Relaxed structures from a DFT study of HfF4 adsorbed on bare TiN(100)

They can include metastable forms and reference structures, such as a clean host or a free molecule. Learned potentials proposed many of the starting structures, and made any amorphous part.

A slab (F4HfN52Ti52), relaxed in r2SCAN+rVV10 with the first 52 atoms held:
109
Lattice="10.77 0 0 0 10.77 0 0 0 27" pbc="T T F"
N 0 0 5
Ti 2.071 0.414 5
N 4.142 0.828 5
Ti 6.213 1.243 5
N 8.285 1.657 5
Ti 10.356 2.071 5
N 1.657 2.485 5
Ti 3.728 2.9 5
N 5.799 3.314 5
Ti 7.87 3.728 5
N 9.941 4.142 5
Ti 1.243 4.557 5
N 3.314 4.971 5
Ti 5.385 5.385 5
N 7.456 5.799 5
Ti 9.527 6.213 5
N 0.828 6.628 5
Ti 2.9 7.042 5
N 4.971 7.456 5
Ti 7.042 7.87 5
N 9.113 8.285 5
Ti 0.414 8.699 5
N 2.485 9.113 5
Ti 4.557 9.527 5
N 6.628 9.941 5
Ti 8.699 10.356 5
Ti 0 0 7.112
N 2.071 0.414 7.112
Ti 4.142 0.828 7.112
N 6.213 1.243 7.112
Ti 8.285 1.657 7.112
N 10.356 2.071 7.112
Ti 1.657 2.485 7.112
N 3.728 2.9 7.112
Ti 5.799 3.314 7.112
N 7.87 3.728 7.112
Ti 9.941 4.142 7.112
N 1.243 4.557 7.112
Ti 3.314 4.971 7.112
N 5.385 5.385 7.112
Ti 7.456 5.799 7.112
N 9.527 6.213 7.112
Ti 0.828 6.628 7.112
N 2.9 7.042 7.112
Ti 4.971 7.456 7.112
N 7.042 7.87 7.112
Ti 9.113 8.285 7.112
N 0.414 8.699 7.112
Ti 2.485 9.113 7.112
N 4.557 9.527 7.112
Ti 6.628 9.941 7.112
N 8.699 10.356 7.112
N 0 0.003 9.248
N 4.142 0.825 9.248
Ti 6.193 1.242 9.225
N 8.284 1.657 9.236
Ti 10.38 2.06 9.227
N 1.661 2.485 9.248
Ti 3.717 2.876 9.228
N 5.796 3.311 9.234
Ti 7.874 3.738 9.21
N 9.944 4.139 9.234
Ti 1.243 4.536 9.224
N 3.314 4.971 9.235
Ti 5.395 5.381 9.209
N 7.456 5.799 9.23
Ti 9.517 6.216 9.21
N 0.828 6.627 9.235
Ti 2.9 7.063 9.225
N 4.969 7.459 9.234
Ti 7.039 7.86 9.21
N 9.116 8.287 9.233
Ti 0.425 8.723 9.227
N 2.482 9.113 9.247
Ti 4.533 9.539 9.227
N 6.628 9.941 9.236
Ti 8.719 10.356 9.225
Ti 2.071 0.414 9.311
Ti 8.258 1.669 11.221
Ti 5.798 3.333 11.222
Ti 9.922 4.143 11.222
Ti 3.326 4.998 11.221
Ti 7.456 5.799 11.224
Ti 0.817 6.601 11.221
Ti 4.99 7.456 11.222
Ti 9.113 8.265 11.222
Ti 6.655 9.929 11.221
Ti 4.276 0.84 11.305
N 10.34 2.084 11.348
Ti 1.644 2.62 11.306
N 3.74 2.916 11.348
N 0.401 8.682 11.347
Ti 2.499 8.979 11.305
N 4.574 9.514 11.347
Ti 10.637 10.756 11.305
N 2.071 0.413 11.438
N 6.239 1.253 11.378
N 7.869 3.739 11.372
N 1.232 4.582 11.378
N 5.395 5.386 11.372
N 9.517 6.213 11.372
N 2.91 7.016 11.378
N 7.043 7.86 11.372
N 8.673 10.345 11.378
Hf 2.071 0.411 13.4
F 0.098 0.024 13.511
F 4.044 0.803 13.511
F 1.682 2.384 13.51
F 2.461 9.208 13.509

A slab (F4HfN52Ti52), relaxed in rev-vdW-DF2 with the first 52 atoms held:
109
Lattice="10.7851 0 0 0 10.7851 0 0 0 27.0378" pbc="T T F"
N 0 0 5.007
Ti 2.074 0.415 5.007
N 4.148 0.829 5.007
Ti 6.222 1.245 5.007
N 8.297 1.659 5.007
Ti 10.37 2.074 5.007
N 1.659 2.489 5.007
Ti 3.733 2.904 5.007
N 5.807 3.319 5.007
Ti 7.881 3.733 5.007
N 9.955 4.148 5.007
Ti 1.245 4.563 5.007
N 3.319 4.978 5.007
Ti 5.393 5.393 5.007
N 7.466 5.807 5.007
Ti 9.54 6.222 5.007
N 0.829 6.637 5.007
Ti 2.904 7.052 5.007
N 4.978 7.466 5.007
Ti 7.052 7.881 5.007
N 9.126 8.297 5.007
Ti 0.415 8.711 5.007
N 2.489 9.126 5.007
Ti 4.563 9.54 5.007
N 6.637 9.955 5.007
Ti 8.711 10.37 5.007
Ti 0 0 7.122
N 2.074 0.415 7.122
Ti 4.148 0.829 7.122
N 6.222 1.245 7.122
Ti 8.297 1.659 7.122
N 10.37 2.074 7.122
Ti 1.659 2.489 7.122
N 3.733 2.904 7.122
Ti 5.807 3.319 7.122
N 7.881 3.733 7.122
Ti 9.955 4.148 7.122
N 1.245 4.563 7.122
Ti 3.319 4.978 7.122
N 5.393 5.393 7.122
Ti 7.466 5.807 7.122
N 9.54 6.222 7.122
Ti 0.829 6.637 7.122
N 2.904 7.052 7.122
Ti 4.978 7.466 7.122
N 7.052 7.881 7.122
Ti 9.126 8.297 7.122
N 0.415 8.711 7.122
Ti 2.489 9.126 7.122
N 4.563 9.54 7.122
Ti 6.637 9.955 7.122
N 8.711 10.37 7.122
Ti 2.063 0.391 9.237
N 4.145 0.828 9.247
Ti 6.225 1.253 9.219
N 8.298 1.656 9.247
Ti 10.371 2.055 9.233
N 1.66 2.49 9.248
Ti 3.742 2.901 9.219
N 5.807 3.318 9.244
Ti 7.872 3.736 9.219
N 9.955 4.147 9.248
Ti 1.244 4.582 9.233
N 3.317 4.981 9.247
Ti 5.39 5.383 9.219
N 7.47 5.809 9.247
Ti 9.552 6.245 9.238
Ti 2.88 7.063 9.237
N 4.978 7.466 9.248
Ti 7.071 7.882 9.233
Ti 4.544 9.54 9.233
N 6.636 9.956 9.248
Ti 8.734 10.359 9.237
N 0.003 0 9.26
N 0.826 6.637 9.26
N 9.126 8.3 9.26
Ti 0.415 8.711 9.323
N 2.489 9.123 9.26
Ti 4.148 0.849 11.236
Ti 8.277 1.66 11.236
Ti 1.672 2.514 11.235
Ti 5.807 3.319 11.239
Ti 9.943 4.123 11.235
Ti 3.338 4.977 11.236
Ti 7.466 5.788 11.236
Ti 5.003 7.454 11.235
Ti 6.612 9.968 11.235
Ti 10.771 0.129 11.317
Ti 0.843 6.508 11.317
Ti 8.997 8.283 11.317
Ti 2.618 9.139 11.317
N 2.087 0.431 11.363
N 6.222 1.254 11.386
N 10.36 2.099 11.389
N 3.743 2.904 11.386
N 7.872 3.733 11.386
N 1.255 4.538 11.39
N 5.393 5.383 11.386
N 9.527 6.206 11.363
N 2.92 7.039 11.363
N 7.027 7.871 11.39
N 4.588 9.551 11.389
N 8.695 10.383 11.362
N 0.415 8.711 11.457
Hf 0.415 8.711 13.434
F 0.807 6.727 13.547
F 9.216 8.319 13.548
F 2.399 9.103 13.548
F 0.022 10.695 13.547

A slab (F4HfN52Ti52), relaxed in vdW-DF2 with the first 52 atoms held:
109
Lattice="11.0371 0 0 0 11.0371 0 0 0 27.6696" pbc="T T F"
N 0 0 5.124
Ti 2.122 0.424 5.124
N 4.245 0.849 5.124
Ti 6.367 1.274 5.124
N 8.491 1.698 5.124
Ti 10.613 2.122 5.124
N 1.698 2.547 5.124
Ti 3.821 2.972 5.124
N 5.943 3.396 5.124
Ti 8.065 3.821 5.124
N 10.188 4.245 5.124
Ti 1.274 4.67 5.124
N 3.396 5.094 5.124
Ti 5.519 5.519 5.124
N 7.641 5.943 5.124
Ti 9.763 6.367 5.124
N 0.849 6.792 5.124
Ti 2.972 7.217 5.124
N 5.094 7.641 5.124
Ti 7.217 8.065 5.124
N 9.339 8.491 5.124
Ti 0.424 8.915 5.124
N 2.547 9.339 5.124
Ti 4.67 9.763 5.124
N 6.792 10.188 5.124
Ti 8.915 10.613 5.124
Ti 0 0 7.288
N 2.122 0.424 7.288
Ti 4.245 0.849 7.288
N 6.367 1.274 7.288
Ti 8.491 1.698 7.288
N 10.613 2.122 7.288
Ti 1.698 2.547 7.288
N 3.821 2.972 7.288
Ti 5.943 3.396 7.288
N 8.065 3.821 7.288
Ti 10.188 4.245 7.288
N 1.274 4.67 7.288
Ti 3.396 5.094 7.288
N 5.519 5.519 7.288
Ti 7.641 5.943 7.288
N 9.763 6.367 7.288
Ti 0.849 6.792 7.288
N 2.972 7.217 7.288
Ti 5.094 7.641 7.288
N 7.217 8.065 7.288
Ti 9.339 8.491 7.288
N 0.424 8.915 7.288
Ti 2.547 9.339 7.288
N 4.67 9.763 7.288
Ti 6.792 10.188 7.288
N 8.915 10.613 7.288
Ti 6.37 1.285 9.429
Ti 10.613 2.1 9.447
Ti 3.832 2.969 9.43
Ti 8.054 3.823 9.43
Ti 1.273 4.692 9.447
Ti 5.516 5.507 9.43
Ti 7.24 8.066 9.447
Ti 4.647 9.763 9.447
N 0.004 0 9.491
Ti 2.106 0.392 9.464
N 4.241 0.847 9.471
N 8.492 1.694 9.471
N 1.699 2.549 9.473
N 5.943 3.396 9.466
N 10.187 4.243 9.472
N 3.394 5.098 9.471
N 7.645 5.945 9.471
Ti 9.78 6.4 9.464
N 0.845 6.793 9.491
Ti 2.939 7.233 9.464
N 5.096 7.64 9.473
N 9.339 8.494 9.491
Ti 0.424 8.915 9.545
N 2.546 9.335 9.491
N 6.79 10.19 9.473
Ti 8.947 10.596 9.464
Ti 4.241 0.883 11.502
Ti 8.456 1.694 11.502
Ti 1.721 2.59 11.5
Ti 5.943 3.396 11.505
Ti 10.165 4.203 11.5
Ti 3.43 5.098 11.502
Ti 7.645 5.909 11.502
Ti 5.137 7.618 11.5
Ti 6.75 10.211 11.5
Ti 11.029 0.171 11.597
N 2.138 0.446 11.616
N 6.365 1.286 11.639
N 3.833 2.974 11.639
N 8.053 3.818 11.639
N 5.521 5.506 11.639
N 9.748 6.346 11.617
Ti 0.857 6.621 11.597
N 2.993 7.201 11.617
Ti 9.168 8.482 11.597
Ti 2.718 9.347 11.597
N 8.893 10.628 11.616
N 10.6 2.15 11.651
N 1.286 4.642 11.652
N 7.189 8.053 11.651
N 4.697 9.776 11.651
N 0.424 8.915 11.756
Hf 0.424 8.915 13.75
F 0.818 6.896 13.856
F 9.443 8.522 13.857
F 2.443 9.307 13.857
F 0.03 10.934 13.857
